Crystal record: VMoBr6 (R-3)

VMoBr6 was derived from VMoF6 (R-3; itself a constructed crystal) by replacing F by Br.

The geometry is from HSE06 (VASP, 520 eV cutoff) under symmetry constraints. Single-point runs followed with MVS (VASP). Values from r2SCAN (VASP) follow a separate relaxation.

Computing times, on virtual CPUs of a shared Intel Xeon server
Method | k-points | One run
HSE06 (VASP) | 3×3×3 | 14 min on 16 CPUs
r2SCAN (VASP) | 8×8×8 | 20 min on 16 CPUs
MVS (VASP) | 8×8×8 | 34 min on 16 CPUs
One run is the wall time to compute the 8-atom cell from scratch, at fixed geometry with those k-points, plus any analysis of its bands, orbitals and charges, which differs between methods. Semilocal runs correct the energies, forces and stresses of HSE06 (VASP) for a coarse k-mesh, and a single run's time leaves them out.

The formation energy's elemental references include the Br2 molecule. MVS is the meta-GGA “made very simple”, a forerunner of SCAN. The HSE06 k-mesh is coarse, which can put its gap about 0.05 eV off. Bulk VMoBr6 was computed with parallel spins. At its relaxed geometry under PBEsol, one antiparallel start ends about 65 meV per magnetic atom higher, and no other order was tried.

The crystal is trigonal (R-3). Its primitive cell in extended XYZ format, in Å:
8
Lattice="3.2456 1.8739 5.8218 -3.2456 1.8739 5.8218 0 -3.7477 5.8218" pbc="T T T"
Br -1.015 1.897 10.199
Br 1.015 -1.897 7.266
Br 2.151 -0.07 10.199
Br -2.151 0.07 7.266
Br -1.136 -1.828 10.199
Br 1.136 1.828 7.266
V 0 0 0
Mo 0 0 8.733

Property | Method and value
Band gap (eV) | HSE06 gives 1.47, r2SCAN gives 0.11, MVS gives 0.00
Formation energy (eV/atom) | HSE06 gives −0.999, r2SCAN gives −1.023
Spin moment per atom (μB) | HSE06 gives 0.62, r2SCAN gives 0.62, MVS gives 0.62
Volume per atom (Å³) | HSE06 gives 26.56, r2SCAN gives 26.37

Local-orbital LDA in the program SIESTA disagrees on the spin moment per atom, giving 0.30 μB. PBEsol+DMFT in the program w2dynamics has no result, as it moved more charge than its fixed density allows.